Relaxed structures: Fm-3m Li2Te(111) on P42/mnm SnO2(100)

4 cells of Li2Te(111) on 5 of SnO2(100), with [10-1] along [010]; the film is strained by +3.6% and +0.9% in the plane and −0.9% along its normal. The learned potential PET-MAD placed the film on the substrate, for up to three pairs of terminations. DFT then relaxed up to 6 Å on each side of the interface, with the rest of the substrate held and the rest of the film rigid, and the same atoms of each slab alone.

The interface (40 Li, 80 O, 40 Sn and 20 Te atoms), relaxed in r2SCAN+rVV10:
180
Lattice="0 4.7519 0 -16.0241 0 0 0 0 50.4" pbc="T T F"
O -12.82 1.725 6.616
O -9.615 1.725 6.616
O -6.41 1.725 6.616
O -3.206 1.725 6.616
O -0.001 1.725 6.616
Sn -14.423 2.321 7.65
Sn -11.218 2.321 7.65
Sn -8.013 2.321 7.65
Sn -4.808 2.321 7.65
Sn -1.603 2.321 7.65
O -12.819 3.425 8.51
O -9.614 3.425 8.51
O -6.41 3.425 8.51
O -3.205 3.425 8.51
O 0 3.425 8.51
O -14.423 0.973 9.168
O -11.218 0.973 9.168
O -8.013 0.973 9.168
O -4.809 0.973 9.168
O -1.604 0.973 9.168
Sn -12.821 0.005 10.052
Sn -9.616 0.005 10.052
Sn -6.411 0.005 10.052
Sn -3.206 0.005 10.052
Sn -0.001 0.005 10.052
O -14.423 3.822 10.96
O -11.218 3.822 10.96
O -8.013 3.822 10.96
O -4.809 3.822 10.96
O -1.604 3.822 10.96
O -12.819 1.451 11.511
O -9.614 1.451 11.511
O -6.41 1.451 11.511
O -3.205 1.451 11.511
O 0 1.451 11.511
Sn -14.422 2.376 12.424
Sn -11.217 2.376 12.424
Sn -8.012 2.376 12.424
Sn -4.807 2.376 12.424
Sn -1.602 2.376 12.424
O -12.819 3.3 13.348
O -9.614 3.3 13.348
O -6.41 3.3 13.348
O -3.205 3.3 13.348
O 0 3.3 13.348
O -14.422 0.923 13.877
O -11.217 0.923 13.877
O -8.012 0.923 13.877
O -4.807 0.923 13.877
O -1.602 0.923 13.877
Sn -12.819 0 14.8
Sn -9.614 0 14.8
Sn -6.41 0 14.8
Sn -3.205 0 14.8
Sn 0 0 14.8
O -14.422 3.828 15.724
O -11.217 3.828 15.724
O -8.012 3.828 15.724
O -4.807 3.828 15.724
O -1.602 3.828 15.724
O -12.819 1.452 16.253
O -9.614 1.452 16.253
O -6.41 1.452 16.253
O -3.205 1.452 16.253
O 0 1.452 16.253
Sn -14.422 2.376 17.176
Sn -11.217 2.376 17.176
Sn -8.012 2.376 17.176
Sn -4.807 2.376 17.176
Sn -1.602 2.376 17.176
O -12.819 3.3 18.1
O -9.614 3.3 18.1
O -6.41 3.3 18.1
O -3.205 3.3 18.1
O 0 3.3 18.1
O -14.422 0.923 18.629
O -11.217 0.923 18.629
O -8.012 0.923 18.629
O -4.807 0.923 18.629
O -1.602 0.923 18.629
Sn -12.819 0 19.552
Sn -9.614 0 19.552
Sn -6.41 0 19.552
Sn -3.205 0 19.552
Sn 0 0 19.552
O -4.82 3.821 20.432
O -14.42 3.817 20.476
O -11.212 3.823 20.474
O -8.019 3.828 20.485
O -1.601 3.817 20.46
O -9.609 1.44 21.04
O -6.457 1.433 21.017
O -3.181 1.426 21.012
O 0 1.441 21.043
O -12.841 1.429 21.051
Sn -4.818 2.356 21.831
Sn -11.226 2.365 21.926
Sn -14.447 2.389 21.979
Sn -8.034 2.396 21.956
Sn -1.582 2.408 21.954
O -3.268 3.349 22.714
O -12.805 3.338 22.825
O -6.388 3.334 22.793
O -0.002 3.401 22.849
O -9.64 3.346 22.87
O -4.832 1.023 23.354
O -11.212 1.022 23.471
O -8.023 1.065 23.546
O -1.62 1.07 23.5
O -14.448 1.061 23.568
Sn -6.402 4.717 24.25
Sn -3.217 4.709 24.173
Sn -12.858 4.705 24.294
Sn -9.613 4.696 24.396
Sn -0.079 4.703 24.506
O -1.772 3.76 25.12
O -7.939 3.849 25.224
O -14.406 3.872 25.278
O -4.793 4.324 25.399
O -11.266 4.212 25.466
Li -14.97 3.044 26.875
Li -7.673 3.054 26.962
Li -4.267 0.191 27.092
Li -11.449 0.155 27.245
Te -0.557 0.744 27.508
Te -8.878 0.615 28.046
Te -12.703 2.626 28.2
Te -5.011 2.601 28.178
Li -2.148 2.909 28.407
Li -14.081 0.361 28.934
Li -10.12 2.881 29.019
Li -6.325 0.307 29.085
Li -0.867 0.464 30.788
Li -8.924 0.483 30.892
Li -4.889 2.745 30.897
Li -12.896 2.757 30.91
Te -2.171 2.824 31.624
Te -14.252 0.398 31.757
Te -6.235 0.392 31.82
Te -10.212 2.833 31.802
Li -11.548 0.421 32.671
Li -3.536 0.421 32.671
Li -15.554 2.797 32.671
Li -7.542 2.797 32.671
Li -14.227 0.419 34.547
Li -6.215 0.419 34.547
Li -10.221 2.795 34.547
Li -2.209 2.795 34.547
Te -11.551 0.42 35.465
Te -3.539 0.42 35.465
Te -15.557 2.796 35.465
Te -7.545 2.796 35.465
Li -8.877 0.421 36.382
Li -0.865 0.421 36.382
Li -12.883 2.797 36.382
Li -4.871 2.797 36.382
Li -11.556 0.419 38.258
Li -3.544 0.419 38.258
Li -15.562 2.795 38.258
Li -7.55 2.795 38.258
Te -8.88 0.42 39.176
Te -0.868 0.42 39.176
Te -12.886 2.796 39.176
Te -4.874 2.796 39.176
Li -14.215 0.421 40.086
Li -6.203 0.421 40.086
Li -10.209 2.797 40.086
Li -2.197 2.797 40.086
Li -8.871 0.423 41.952
Li -0.859 0.423 41.952
Li -12.877 2.799 41.952
Li -4.864 2.799 41.952
Te -14.211 0.422 42.885
Te -6.199 0.422 42.885
Te -10.205 2.798 42.885
Te -2.193 2.798 42.885
Li -11.531 0.424 43.497
Li -3.519 0.424 43.497
Li -15.537 2.8 43.497
Li -7.525 2.8 43.497

The strained slab of Fm-3m Li2Te(111) alone (40 Li and 20 Te atoms), relaxed in r2SCAN+rVV10:
60
Lattice="0 4.7519 0 -16.0241 0 0 0 0 30.24" pbc="T T F"
Li -11.646 0.46 7.113
Li -3.634 0.47 7.115
Li -15.65 2.843 7.116
Li -7.641 2.84 7.119
Te -8.965 0.464 7.709
Te -0.953 0.465 7.711
Te -12.97 2.838 7.711
Te -4.959 2.842 7.709
Li -14.303 0.469 8.647
Li -6.29 0.463 8.641
Li -10.301 2.837 8.641
Li -2.283 2.847 8.642
Li -8.976 0.467 10.501
Li -0.967 0.472 10.505
Li -12.978 2.837 10.507
Li -4.973 2.845 10.503
Te -14.307 0.464 11.422
Te -6.294 0.464 11.42
Te -10.301 2.84 11.421
Te -2.288 2.84 11.421
Li -11.624 0.467 12.302
Li -3.612 0.467 12.302
Li -15.63 2.843 12.302
Li -7.618 2.843 12.302
Li -14.303 0.465 14.178
Li -6.291 0.465 14.178
Li -10.297 2.84 14.178
Li -2.285 2.84 14.178
Te -11.628 0.466 15.095
Te -3.615 0.466 15.095
Te -15.634 2.842 15.095
Te -7.622 2.842 15.095
Li -8.954 0.467 16.013
Li -0.942 0.467 16.013
Li -12.96 2.843 16.013
Li -4.948 2.843 16.013
Li -11.633 0.465 17.889
Li -3.62 0.465 17.889
Li -15.639 2.84 17.889
Li -7.627 2.84 17.889
Te -8.957 0.466 18.806
Te -0.945 0.466 18.806
Te -12.963 2.842 18.806
Te -4.951 2.842 18.806
Li -14.292 0.466 19.716
Li -6.28 0.466 19.716
Li -10.286 2.842 19.716
Li -2.274 2.842 19.716
Li -8.947 0.468 21.582
Li -0.935 0.468 21.582
Li -12.953 2.844 21.582
Li -4.941 2.844 21.582
Te -14.288 0.467 22.515
Te -6.276 0.467 22.515
Te -10.282 2.843 22.515
Te -2.27 2.843 22.515
Li -11.607 0.47 23.127
Li -3.595 0.47 23.127
Li -15.613 2.846 23.127
Li -7.601 2.846 23.127
